Relaxed point defects in S2BrPZn4 (Pmn21)

Each is one defect in a periodic cell, named by the atoms that it adds and removes. Nearby atoms may have rearranged, and its site needn't be the most stable one. Unless it was free, the lattice is the bulk crystal's, which may come from another functional.

P in place of one Zn atom (Br8P9S16Zn31, charge +2, atomic moments summing to 0.6 μB), loosely relaxed in r2SCAN:
64
Lattice="7.7869 6.8189 -6.4329 7.7869 -6.8189 -6.4329 -7.7869 6.8189 -6.4329" pbc="T T T"
Zn 7.864 5.762 -16.683
S 9.735 4.524 -16.085
S 5.893 4.596 -16.118
Br 3.982 7.951 -16.08
Zn 7.794 1.441 -13.813
Zn 5.6 4.524 -13.803
Zn 9.968 4.505 -13.754
Zn 2.208 11.287 -13.778
Zn 2.113 4.561 -13.726
Zn 4.1 1.033 -13.389
Zn 11.593 1.094 -13.401
Zn 3.889 7.924 -13.363
S 5.868 2.385 -12.86
S 9.712 2.355 -12.87
P 3.876 5.695 -12.888
Br 7.774 5.759 -12.906
S 1.964 9.16 -12.867
S 1.781 2.339 -12.672
Zn 11.666 -1.455 -10.652
Zn 4.023 5.393 -10.659
Zn 3.926 -1.434 -10.577
P 1.669 2.399 -10.553
Zn -1.808 2.454 -10.599
Zn 1.708 9.181 -10.553
Zn 6.154 2.31 -10.528
Zn 9.507 2.326 -10.55
Zn -1.631 9.222 -10.515
Zn -0.185 5.775 -10.238
Zn 7.792 -1.139 -10.129
Zn 7.789 5.707 -10.119
S 1.803 4.357 -9.755
S 5.855 -2.379 -9.661
P 7.849 1.08 -9.652
P 0.031 1.273 -9.74
S 9.715 4.476 -9.652
Br 3.894 7.903 -9.662
S 9.751 -2.357 -9.617
S -2.009 4.516 -9.611
S 5.85 4.457 -9.634
P 0.039 7.942 -9.632
Br -3.861 8.027 -9.575
Br 4.083 1.008 -9.528
Zn 7.626 -5.457 -7.376
Zn 5.539 -2.355 -7.357
Zn 0.048 1.453 -7.377
Zn 7.807 1.481 -7.417
Zn 5.552 4.45 -7.314
Zn -2.213 4.474 -7.264
Zn 2.138 4.415 -7.246
Zn 3.981 1.085 -6.902
S -1.921 2.299 -6.461
P 3.845 5.692 -6.486
S 5.755 -4.507 -6.443
P 3.885 -1.123 -6.411
Br 7.732 -1.149 -6.422
S 1.98 2.274 -6.425
S 5.884 2.342 -6.403
Br -0.011 5.648 -6.43
P -3.927 5.694 -6.398
Br 7.765 5.693 -6.414
Zn 3.841 -1.444 -4.173
Zn -1.66 2.304 -4.12
Zn 1.722 2.324 -4.081
P 0.032 1.102 -3.189

Zn in place of one Br atom (Br7P8S16Zn33, charge -3), loosely relaxed in r2SCAN:
64
Lattice="7.7869 6.8189 -6.4329 7.7869 -6.8189 -6.4329 -7.7869 6.8189 -6.4329" pbc="T T T"
Zn 7.789 5.704 -16.504
S 5.814 4.492 -16.079
S 9.761 4.489 -16.081
Zn 7.791 1.763 -13.938
Zn 5.17 4.497 -13.819
Zn 10.406 4.497 -13.82
Zn 2.279 11.376 -13.819
Zn 1.318 4.422 -13.716
Zn 3.924 1.118 -13.389
Zn 11.654 1.117 -13.388
Zn 3.753 7.866 -13.283
S 5.787 2.444 -12.902
S 9.792 2.444 -12.899
P 3.394 5.631 -12.933
Br 7.789 5.663 -12.861
S 1.956 9.295 -12.918
S 1.959 2.223 -12.828
Br 0.002 12.471 -12.838
Zn -0.005 6.143 -12.58
Zn 3.769 5.326 -10.698
Zn 3.902 -1.432 -10.645
Zn 11.672 -1.431 -10.643
Zn 6.088 2.426 -10.583
Zn 9.49 2.424 -10.581
Zn 1.612 9.147 -10.61
Zn -1.61 9.153 -10.608
Zn -1.701 2.321 -10.526
Zn 1.705 2.32 -10.523
Zn 0.007 5.527 -10.356
Zn 7.791 5.763 -10.242
Zn 7.788 -1.055 -9.931
S 5.818 -2.333 -9.692
S 9.758 -2.333 -9.69
P 7.787 1.228 -9.73
S 5.794 4.586 -9.726
S 9.785 4.585 -9.726
Br -3.875 7.962 -9.654
Br 3.879 7.961 -9.653
P 0.001 1.102 -9.621
Br 3.927 1.127 -9.627
Br 11.651 1.125 -9.628
P 0 7.864 -9.635
S -1.979 4.398 -9.527
S 1.988 4.398 -9.526
Zn 7.782 1.244 -7.408
Zn 0.001 1.341 -7.352
Zn 5.51 4.559 -7.386
Zn 7.791 -5.426 -7.344
Zn 6.468 -2.398 -7.29
Zn -2.162 4.395 -7.235
Zn 2.168 4.395 -7.235
Zn 4.033 1.046 -6.852
P 4.395 -1.189 -6.499
S 5.83 2.478 -6.484
S 5.832 -4.597 -6.399
S -1.985 2.194 -6.408
S 1.987 2.195 -6.407
Br 0.002 5.56 -6.44
P -3.821 5.739 -6.45
P 3.823 5.74 -6.448
Zn 4.025 -1.495 -4.262
Zn -1.678 2.361 -4.095
Zn 1.682 2.362 -4.094
P 0.002 1.128 -3.183

Zn in place of one Br atom (Br7P8S16Zn33, charge -2, atomic moments summing to 0.5 μB), relaxed in r2SCAN:
64
Lattice="7.7869 6.8189 -6.4329 7.7869 -6.8189 -6.4329 -7.7869 6.8189 -6.4329" pbc="T T T"
Zn 7.788 5.704 -16.503
S 5.803 4.51 -16.056
S 9.773 4.511 -16.057
Br 3.885 7.958 -16.063
Zn 7.788 1.769 -13.842
Zn 1.367 4.407 -13.809
Zn 5.204 4.488 -13.783
Zn 10.374 4.488 -13.784
Zn 2.248 11.37 -13.812
Zn 3.913 1.113 -13.376
Zn 11.663 1.112 -13.376
Zn 3.781 7.851 -13.308
S 1.944 2.237 -12.851
P 3.406 5.624 -12.943
Br 7.788 5.658 -12.873
S 1.963 9.271 -12.885
S 5.784 2.424 -12.838
S 9.793 2.425 -12.839
Br 0.001 12.459 -12.84
Zn 0.001 6.057 -12.587
Zn 3.777 5.328 -10.702
Zn 3.9 -1.435 -10.648
Zn 11.675 -1.436 -10.647
Zn -1.658 9.179 -10.57
Zn 1.659 9.179 -10.57
Zn -1.684 2.338 -10.542
Zn 1.687 2.337 -10.54
Zn 6.097 2.371 -10.511
Zn 9.482 2.373 -10.513
Zn 7.788 -1.088 -10.182
Zn 0.005 5.745 -10.23
Zn 7.788 5.728 -10.242
S 5.839 -2.339 -9.734
S 9.736 -2.339 -9.734
S 5.793 4.554 -9.715
S 9.784 4.555 -9.715
Br -3.873 7.96 -9.653
Br 3.875 7.96 -9.653
P 0.001 1.106 -9.635
Br 3.906 1.139 -9.63
P 7.79 1.146 -9.635
S 1.935 4.449 -9.575
S -1.928 4.45 -9.576
P 0.001 7.981 -9.571
Zn 7.789 -5.453 -7.368
Zn 6.423 -2.412 -7.377
Zn 0 1.347 -7.368
Zn 5.542 4.55 -7.378
Zn 7.789 1.33 -7.304
Zn -2.184 4.39 -7.28
Zn 2.188 4.39 -7.278
Zn 4.007 1.032 -6.874
P 4.384 -1.195 -6.509
S 5.827 2.451 -6.452
P -3.836 5.723 -6.458
P 3.839 5.723 -6.457
S 5.846 -4.582 -6.42
S -1.983 2.205 -6.429
S 1.985 2.204 -6.429
Br 0.001 5.599 -6.445
Zn 4.014 -1.491 -4.268
Zn -1.684 2.336 -4.114
Zn 1.686 2.336 -4.114
P 0.001 1.103 -3.209

Zn in place of one S atom (Br8P8S15Zn33, charge -2), relaxed in r2SCAN:
64
Lattice="7.7869 6.8189 -6.4329 7.7869 -6.8189 -6.4329 -7.7869 6.8189 -6.4329" pbc="T T T"
Zn 7.793 5.705 -16.624
S 5.833 4.478 -16.062
S 9.754 4.5 -16.104
Br 3.903 7.951 -16.03
Zn 1.837 4.302 -14.085
Zn 7.95 1.49 -13.851
Zn 5.418 4.265 -13.763
Zn 9.962 4.482 -13.783
Zn 2.224 11.291 -13.716
Zn 3.985 1.142 -13.496
Zn 11.801 1.145 -13.429
Zn 3.828 7.688 -13.257
P 3.617 5.412 -12.969
S 1.989 9.094 -12.873
S 6.068 2.259 -12.835
S 9.852 2.337 -12.845
Br 7.725 5.641 -12.794
Br 0.03 12.368 -12.831
Zn 2.381 2.523 -12.609
Zn 3.651 4.935 -10.741
Zn 3.925 -1.382 -10.636
Zn 11.779 -1.348 -10.649
Zn -1.637 2.333 -10.569
Zn -1.687 9.178 -10.571
Zn 1.751 9.158 -10.555
Zn 6.136 2.323 -10.518
Zn 9.501 2.346 -10.525
Zn 1.547 2.441 -10.48
Zn 7.761 -1.069 -10.227
Zn -0.08 5.769 -10.074
Zn 7.737 5.76 -10.082
S 9.751 -2.257 -9.943
S 5.755 4.483 -9.709
P 0.024 7.993 -9.655
S 5.853 -2.312 -9.642
P -0.04 1.068 -9.575
P 7.83 1.118 -9.617
S -1.987 4.459 -9.634
S 9.698 4.496 -9.624
Br 3.91 7.999 -9.64
Br 3.998 1.062 -9.54
S 1.804 4.576 -9.426
Zn 8.07 -4.449 -7.549
Zn 7.779 1.431 -7.362
Zn 5.615 4.498 -7.369
Zn 5.552 -2.3 -7.301
Zn -0.054 1.331 -7.334
Zn -2.275 4.308 -7.307
Zn 2.191 4.547 -7.164
Zn 3.899 1.098 -6.954
S 1.929 2.312 -6.482
S 5.825 2.357 -6.457
P -3.836 5.7 -6.469
P 3.973 5.762 -6.46
S 5.898 -4.435 -6.444
P 3.832 -1.112 -6.427
S -2.019 2.17 -6.37
Br -0.051 5.663 -6.419
Br 7.625 -0.93 -6.314
Zn 3.86 -1.463 -4.181
Zn 1.679 2.319 -4.181
Zn -1.663 2.319 -4.046
Br 3.957 1.085 -3.387
P 0.05 1.154 -3.107

Zn in place of one S atom (Br8P8S15Zn33, charge -4), relaxed in r2SCAN:
64
Lattice="7.7869 6.8189 -6.4329 7.7869 -6.8189 -6.4329 -7.7869 6.8189 -6.4329" pbc="T T T"
Zn 7.596 5.638 -16.5
S 9.671 4.531 -16.051
S 5.669 4.403 -15.977
Zn 2.016 4.541 -14.037
Zn 7.966 1.526 -13.863
Zn 4.592 3.765 -13.685
Zn 9.893 4.543 -13.728
Zn 2.144 11.356 -13.715
Zn 11.835 1.177 -13.437
Zn 4.03 0.973 -13.305
Zn 4.066 8.006 -13.171
P 3.71 5.825 -12.999
S 6.131 2.197 -12.766
S 9.873 2.364 -12.844
Zn 2.512 2.598 -12.837
Br 7.772 5.71 -12.788
S 2.001 9.193 -12.844
Br -0.039 12.372 -12.789
Zn 3.209 4.378 -11.26
Zn 11.73 -1.421 -10.708
Zn 1.661 2.152 -10.745
Zn 3.874 -1.433 -10.573
Zn -1.709 9.205 -10.571
Zn -1.635 2.345 -10.544
Zn 6.225 2.42 -10.489
Zn 9.547 2.36 -10.518
Zn 1.748 9.199 -10.54
Zn 7.741 -1.016 -10.223
Zn 7.671 5.776 -10.098
Zn -0.079 5.785 -10.048
S 9.683 -2.236 -9.947
S 5.729 4.524 -9.756
Br 11.727 1.201 -9.695
P 0.02 8.015 -9.668
S 5.854 -2.263 -9.597
P -0.009 1.038 -9.62
P 7.872 1.151 -9.581
S -2.02 4.49 -9.639
S 9.671 4.528 -9.617
Br 3.941 8.126 -9.637
Br 4.028 0.998 -9.507
S 1.639 4.43 -9.476
Zn 5.609 4.505 -7.455
Zn 8.267 -4.747 -7.358
Zn 0.104 1.338 -7.372
Zn 5.576 -2.333 -7.259
Zn 7.851 1.432 -7.323
Zn -2.168 4.368 -7.322
Zn 2.204 4.56 -7.295
Zn 3.964 1.079 -6.923
S 2.027 2.334 -6.466
S 5.865 2.37 -6.468
P 3.96 5.77 -6.514
S 5.957 -4.452 -6.434
P 3.848 -1.133 -6.418
P -3.829 5.563 -6.406
Br -0.023 5.726 -6.423
Br 7.598 -0.946 -6.315
S -1.74 2.345 -6.327
Zn 3.824 -1.437 -4.165
Zn 1.676 2.329 -4.163
Zn -1.587 2.397 -3.981
Br 3.945 1.051 -3.387
P 0.07 1.16 -3.066

Zn in place of one S atom (Br8P8S15Zn33, charge -1, atomic moments summing to 0.5 μB), relaxed in r2SCAN:
64
Lattice="7.7869 6.8189 -6.4329 7.7869 -6.8189 -6.4329 -7.7869 6.8189 -6.4329" pbc="T T T"
Zn 7.785 5.679 -16.638
S 5.824 4.477 -16.088
S 9.732 4.471 -16.075
Br 3.932 7.959 -16.049
Zn 1.747 4.399 -14.017
Zn 7.915 1.46 -13.839
Zn 5.458 4.352 -13.787
Zn 9.929 4.49 -13.746
Zn 2.179 11.284 -13.721
Zn 11.783 1.15 -13.424
Zn 4.052 1.046 -13.279
Zn 3.816 7.707 -13.322
P 3.622 5.432 -12.972
S 1.97 9.094 -12.872
S 6.014 2.296 -12.846
S 9.821 2.332 -12.847
Br 7.691 5.65 -12.811
Br 0.021 12.392 -12.84
Zn 2.302 2.503 -12.666
Zn 11.746 -1.356 -10.656
Zn 3.77 5.141 -10.714
Zn 3.898 -1.463 -10.601
Zn -1.613 2.35 -10.585
Zn 9.517 2.346 -10.523
Zn 6.161 2.381 -10.528
Zn -1.705 9.141 -10.533
Zn 1.728 9.135 -10.55
Zn 1.777 2.266 -10.382
Zn 7.744 -1.062 -10.238
Zn -0.035 5.72 -10.084
Zn 7.766 5.767 -10.068
S 9.728 -2.243 -9.889
S 5.789 4.518 -9.682
Br 3.91 7.971 -9.662
S 5.849 -2.328 -9.638
P -0.003 1.06 -9.633
P 7.822 1.129 -9.633
S -1.965 4.46 -9.635
S 9.711 4.501 -9.625
P 0.019 7.946 -9.645
Br 4.005 1.068 -9.521
S 1.881 4.497 -9.544
Zn 8.015 -4.463 -7.614
Zn -0.029 1.352 -7.382
Zn 7.765 1.452 -7.375
Zn 5.518 -2.298 -7.298
Zn -2.245 4.317 -7.317
Zn 2.201 4.535 -7.25
Zn 5.611 4.498 -7.331
Zn 3.898 1.105 -6.91
S 5.894 -4.431 -6.46
S 1.932 2.331 -6.494
P 3.941 5.761 -6.471
P 3.814 -1.104 -6.4
Br 7.633 -0.948 -6.354
S -2.013 2.164 -6.426
S 5.823 2.353 -6.427
P -3.855 5.629 -6.425
Br -0.046 5.652 -6.449
Zn 1.67 2.358 -4.197
Zn 3.878 -1.43 -4.15
Zn -1.684 2.322 -4.106
Br 3.915 1.122 -3.265
P 0.036 1.173 -3.161

Zn in place of one S atom (Br8P8S15Zn33, charge -3, atomic moments summing to 0.5 μB), relaxed in r2SCAN:
64
Lattice="7.7869 6.8189 -6.4329 7.7869 -6.8189 -6.4329 -7.7869 6.8189 -6.4329" pbc="T T T"
Zn 7.643 5.651 -16.524
S 9.69 4.52 -16.075
Br 3.956 7.99 -16.085
S 5.697 4.406 -15.982
Zn 1.822 4.47 -14.046
Zn 8.024 1.514 -13.871
Zn 4.666 3.734 -13.796
Zn 9.898 4.543 -13.746
Zn 2.169 11.37 -13.721
Zn 4.165 1.138 -13.465
Zn 11.858 1.173 -13.441
Zn 3.949 7.834 -13.253
P 3.597 5.613 -12.99
S 2.025 9.174 -12.861
S 6.22 2.254 -12.759
S 9.908 2.365 -12.841
Br 7.756 5.726 -12.78
Br -0.028 12.356 -12.802
Zn 2.516 2.602 -12.709
Zn 3.439 4.411 -11.034
Zn 11.745 -1.406 -10.688
Zn 3.866 -1.372 -10.607
Zn -1.607 2.354 -10.552
Zn -1.684 9.2 -10.574
Zn 1.714 2.283 -10.542
Zn 6.242 2.391 -10.467
Zn 9.55 2.35 -10.523
Zn 1.773 9.174 -10.548
Zn 7.737 -1.049 -10.226
Zn -0.096 5.773 -10.053
Zn 7.682 5.79 -10.115
S 9.7 -2.256 -9.945
S 5.707 4.507 -9.758
P 0.036 8.002 -9.67
S 5.828 -2.278 -9.644
P 0.009 1.053 -9.612
P 7.892 1.121 -9.578
S -2.018 4.475 -9.623
S 9.662 4.518 -9.621
Br 3.935 8.079 -9.636
Br 4.045 1.016 -9.493
S 1.693 4.488 -9.45
Zn 8.228 -4.569 -7.431
Zn 0.027 1.342 -7.355
Zn 5.596 4.494 -7.435
Zn 5.554 -2.324 -7.305
Zn 7.839 1.457 -7.328
Zn -2.253 4.383 -7.292
Zn 2.193 4.56 -7.234
Zn 3.941 1.078 -6.904
S 1.989 2.33 -6.475
S 5.85 2.367 -6.463
P 3.964 5.774 -6.493
S 5.97 -4.427 -6.439
P 3.844 -1.135 -6.423
S -1.899 2.28 -6.363
P -3.864 5.731 -6.443
Br -0.048 5.68 -6.42
Br 7.583 -0.926 -6.313
Zn 3.829 -1.476 -4.179
Zn 1.656 2.321 -4.185
Zn -1.628 2.363 -4.021
Br 3.958 1.034 -3.403
P 0.057 1.175 -3.06

Zn in place of one P atom (Br8P7S16Zn33, charge +3), relaxed in r2SCAN:
64
Lattice="7.7869 6.8189 -6.4329 7.7869 -6.8189 -6.4329 -7.7869 6.8189 -6.4329" pbc="T T T"
Zn 7.787 5.182 -16.816
S 5.786 4.509 -16.071
S 9.788 4.51 -16.072
Br 3.992 7.974 -16.073
Zn 7.785 1.438 -13.843
Zn 2.176 4.499 -13.774
Zn 2.248 11.251 -13.789
Zn 10.028 4.45 -13.731
Zn 5.546 4.45 -13.73
Zn 3.953 1.084 -13.4
Zn 11.621 1.085 -13.397
Zn 3.84 7.89 -13.324
S 1.952 2.293 -12.922
S 5.854 2.326 -12.869
S 9.718 2.326 -12.87
Br 0 5.655 -12.861
P 3.874 5.684 -12.856
Br 7.787 5.695 -12.917
S 1.938 9.147 -12.867
Br -0.001 12.541 -12.791
Zn 3.937 -1.461 -10.671
Zn 11.638 -1.46 -10.671
Zn -2.109 2.603 -10.715
Zn 2.11 2.604 -10.713
Zn 6.131 2.353 -10.557
Zn 9.444 2.353 -10.557
Zn 3.918 5.433 -10.597
Zn -1.724 9.13 -10.548
Zn 1.724 9.13 -10.548
Zn 7.786 -1.103 -10.163
Zn -0.001 5.785 -10.246
Zn 7.786 5.7 -10.05
S 5.839 -2.319 -9.652
S 9.734 -2.315 -9.653
S 5.836 4.485 -9.658
S 9.737 4.486 -9.658
P 0 7.967 -9.656
Zn 0.003 1.117 -9.557
P 7.787 1.103 -9.641
Br 3.796 1.154 -9.642
S -1.91 4.54 -9.625
S 1.91 4.543 -9.626
Br -3.884 7.958 -9.637
Br 3.884 7.96 -9.634
Zn 7.789 -5.389 -7.441
Zn 7.787 1.436 -7.395
Zn 5.537 4.432 -7.355
Zn 5.61 -2.319 -7.34
Zn -2.154 4.524 -7.289
Zn 2.154 4.524 -7.29
Zn 3.945 1.074 -6.892
Zn -0.001 1.331 -6.614
S 5.837 -4.526 -6.492
P -3.899 5.701 -6.465
P 3.897 5.702 -6.464
P 3.912 -1.132 -6.423
S -2 2.333 -6.442
S 1.997 2.334 -6.439
S 5.849 2.327 -6.434
Br 0.002 5.669 -6.416
Zn 3.869 -1.387 -4.165
Zn -1.749 2.353 -4.064
Zn 1.748 2.355 -4.062
P -0.001 1.124 -3.265

Zn in place of one P atom (Br8P7S16Zn33, charge -3), relaxed in r2SCAN:
64
Lattice="7.7869 6.8189 -6.4329 7.7869 -6.8189 -6.4329 -7.7869 6.8189 -6.4329" pbc="T T T"
Zn 6.6 6.667 -16.346
S 5.622 4.432 -15.983
S 9.907 4.422 -15.979
Zn 7.759 1.458 -13.78
Zn 2.196 4.494 -13.764
Zn 5.511 4.444 -13.673
Zn 9.999 4.459 -13.672
Zn 2.143 11.306 -13.709
Zn 3.783 1.117 -13.309
Zn 11.737 1.125 -13.313
Zn 3.883 7.965 -13.332
S 1.899 2.386 -12.901
S 5.778 2.285 -12.816
S 9.74 2.287 -12.822
Br -0.026 5.729 -12.807
P 3.848 5.739 -12.821
S 1.898 9.15 -12.815
Br 7.757 5.407 -12.74
Zn 3.977 -1.484 -10.586
Zn 11.558 -1.479 -10.591
Zn 3.819 5.396 -10.577
Zn -1.232 2.252 -10.46
Zn 6.048 2.362 -10.5
Zn 9.485 2.354 -10.502
Zn -1.733 9.19 -10.496
Zn 1.675 9.188 -10.492
Zn 1.195 2.287 -10.449
Zn 7.769 -1.04 -10.15
Zn 7.761 5.683 -10.174
Zn 1.195 -0.132 -9.996
Zn -0.029 5.722 -10.031
S 5.906 -2.342 -9.653
S 9.633 -2.342 -9.649
P 7.765 1.167 -9.629
S -1.98 4.501 -9.625
S 1.93 4.518 -9.608
S 5.775 4.503 -9.627
S 9.743 4.494 -9.618
Br -3.932 7.938 -9.603
Br 3.89 7.937 -9.606
P -0.029 7.971 -9.607
Br 4.071 1.073 -9.513
Br 11.486 1.102 -9.523
Zn 0.029 1.376 -8.26
Zn 7.762 -5.335 -7.454
Zn 7.762 1.439 -7.365
Zn 5.542 -2.333 -7.338
Zn -2.289 4.444 -7.322
Zn 2.236 4.458 -7.306
Zn 5.597 4.497 -7.284
Zn 3.857 1.14 -6.885
Br 7.762 5.647 -6.624
S 5.838 -4.438 -6.464
S -1.985 2.338 -6.474
S 1.943 2.342 -6.47
P 3.893 -1.087 -6.39
S 5.837 2.339 -6.383
P -3.933 5.715 -6.396
Br -0.028 5.717 -6.389
P 3.891 5.722 -6.396
Zn -1.695 2.33 -4.205
Zn 1.647 2.331 -4.2
Zn 3.909 -1.439 -4.147
P -0.025 1.097 -3.271

Zn in place of one P atom (Br8P7S16Zn33, charge -2, atomic moments summing to 0.5 μB), relaxed in r2SCAN:
64
Lattice="7.7869 6.8189 -6.4329 7.7869 -6.8189 -6.4329 -7.7869 6.8189 -6.4329" pbc="T T T"
Zn 6.542 6.68 -16.106
S 5.626 4.462 -16.003
S 9.904 4.459 -16.003
Zn 7.766 1.457 -13.785
Zn 2.183 4.46 -13.75
Zn 5.522 4.44 -13.678
Zn 10.008 4.448 -13.679
Zn 2.13 11.326 -13.695
Zn 3.89 7.946 -13.362
Zn 3.802 1.107 -13.307
Zn 11.724 1.109 -13.302
S 1.88 2.342 -12.853
S 5.784 2.284 -12.825
S 9.743 2.29 -12.823
Br 7.765 5.424 -12.764
Br -0.022 5.707 -12.825
P 3.846 5.724 -12.836
S 1.916 9.155 -12.831
Zn 4.011 -1.493 -10.599
Zn 11.519 -1.489 -10.599
Zn 3.848 5.402 -10.586
Zn 1.229 2.306 -10.465
Zn 6.071 2.364 -10.507
Zn 9.464 2.36 -10.502
Zn -1.728 9.197 -10.508
Zn 1.686 9.197 -10.514
Zn -1.272 2.317 -10.437
Zn 7.763 5.671 -10.184
Zn 7.757 -1.066 -10.147
Zn -0.028 5.753 -10.065
Zn 1.22 -0.131 -9.733
S 5.903 -2.384 -9.64
S 9.621 -2.376 -9.648
Br 4.07 1.076 -9.555
P 7.766 1.144 -9.628
Br 11.481 1.085 -9.564
S -1.98 4.536 -9.637
S 1.926 4.529 -9.649
S 5.793 4.5 -9.615
S 9.734 4.499 -9.607
P -0.02 7.993 -9.615
Br 3.899 7.959 -9.618
Zn -0.005 1.519 -8.282
Zn 7.757 -5.375 -7.454
Zn 7.766 1.442 -7.368
Zn 5.558 -2.36 -7.308
Zn -2.272 4.454 -7.337
Zn 2.224 4.457 -7.349
Zn 5.611 4.505 -7.269
Zn 3.855 1.133 -6.93
S 1.877 2.311 -6.56
S -1.933 2.311 -6.55
Br 7.76 5.69 -6.472
S 5.858 -4.478 -6.404
P 3.896 -1.091 -6.397
S 5.828 2.338 -6.394
P -3.921 5.705 -6.404
Br -0.023 5.708 -6.402
P 3.874 5.701 -6.406
Zn -1.67 2.308 -4.248
Zn 1.62 2.313 -4.249
Zn 3.888 -1.415 -4.147
P -0.023 1.079 -3.274
Br 3.844 1.148 -3.186

Zn in place of one P atom (Br8P7S16Zn33, charge -4, atomic moments summing to 0.4 μB), relaxed in r2SCAN:
64
Lattice="7.7869 6.8189 -6.4329 7.7869 -6.8189 -6.4329 -7.7869 6.8189 -6.4329" pbc="T T T"
Zn 6.581 6.659 -16.358
S 5.626 4.401 -15.978
S 9.905 4.401 -15.98
Zn 7.759 1.454 -13.774
Zn 2.203 4.493 -13.766
Zn 5.524 4.454 -13.675
Zn 9.998 4.459 -13.678
Zn 2.149 11.312 -13.71
Zn 3.785 1.12 -13.324
Zn 11.732 1.129 -13.321
Zn 3.885 7.976 -13.324
S 1.905 2.389 -12.905
S 5.783 2.29 -12.811
S 9.732 2.296 -12.807
Br -0.026 5.725 -12.809
P 3.852 5.742 -12.822
S 1.893 9.162 -12.803
Br 7.764 5.426 -12.733
Zn 3.942 -1.469 -10.591
Zn 11.59 -1.466 -10.588
Zn 3.824 5.377 -10.579
Zn -1.222 2.228 -10.503
Zn 1.183 2.255 -10.505
Zn 6.064 2.375 -10.5
Zn 9.456 2.364 -10.494
Zn -1.705 9.177 -10.486
Zn 1.666 9.177 -10.484
Zn 7.765 5.708 -10.171
Zn 7.766 -1.046 -10.134
Zn 1.184 -0.15 -9.976
Zn -0.03 5.671 -10.041
S 5.885 -2.324 -9.653
S 9.649 -2.32 -9.648
P 7.756 1.16 -9.624
S -1.989 4.475 -9.622
S 1.941 4.489 -9.616
S 5.788 4.512 -9.619
S 9.736 4.504 -9.618
P -0.022 7.929 -9.601
Br 3.893 7.927 -9.624
Br 4.105 1.118 -9.484
Br 11.433 1.122 -9.492
Zn 0.008 1.368 -8.292
Zn 7.76 -5.312 -7.451
Zn 7.765 1.445 -7.366
Zn 5.533 -2.324 -7.341
Zn -2.307 4.435 -7.33
Zn 2.262 4.435 -7.322
Zn 5.596 4.495 -7.277
Zn 3.858 1.148 -6.887
Br 7.765 5.65 -6.62
S 5.831 -4.427 -6.469
S -1.976 2.339 -6.468
S 1.932 2.334 -6.468
P 3.886 -1.083 -6.383
S 5.847 2.341 -6.372
P -3.933 5.719 -6.392
Br -0.022 5.712 -6.388
P 3.89 5.724 -6.392
Zn -1.695 2.351 -4.2
Zn 1.661 2.356 -4.197
Zn 3.914 -1.45 -4.141
P -0.017 1.124 -3.266
Br 3.855 1.112 -3.187
